Relaxed crystal structures

BiInS2 (P21/m), relaxed in HSE06:
{"group": "P2_1/m", "cell": {"a": 12.828, "b": 4.084, "c": 4.094, "beta": 81.13}, "sites": [["Bi", "2e", 0.1394, 0.25, 0.1973], ["In", "2e", 0.6091, 0.25, 0.4485], ["S", "2e", 0.8742, 0.25, 0.3423], ["S", "2e", 0.3357, 0.25, 0.0781]]}

BaPdS2 (Cmcm), relaxed in HSE06:
{"group": "Cmcm", "cell": {"a": 6.824, "b": 10.645, "c": 5.707}, "sites": [["Ba", "4c", 0, 0.3493, 0.25], ["Pd", "4a", 0, 0, 0], ["S", "8g", 0.2336, 0.0935, 0.25]]}

YAuS2 (P63/mmc), relaxed in HSE06:
{"group": "P6_3/mmc", "cell": {"a": 4.122, "c": 14.638}, "sites": [["Y", "2a", 0, 0, 0], ["Au", "2c", "1/3", "2/3", 0.25], ["S", "4f", "1/3", "2/3", 0.0935]]}

YAuS2 (R-3m), relaxed in HSE06:
{"group": "R-3m", "cell": {"a": 4.119, "c": 21.966}, "sites": [["Au", "3a", 0, 0, 0], ["Y", "3b", 0, 0, 0.5], ["S", "6c", 0, 0, 0.1043]]}
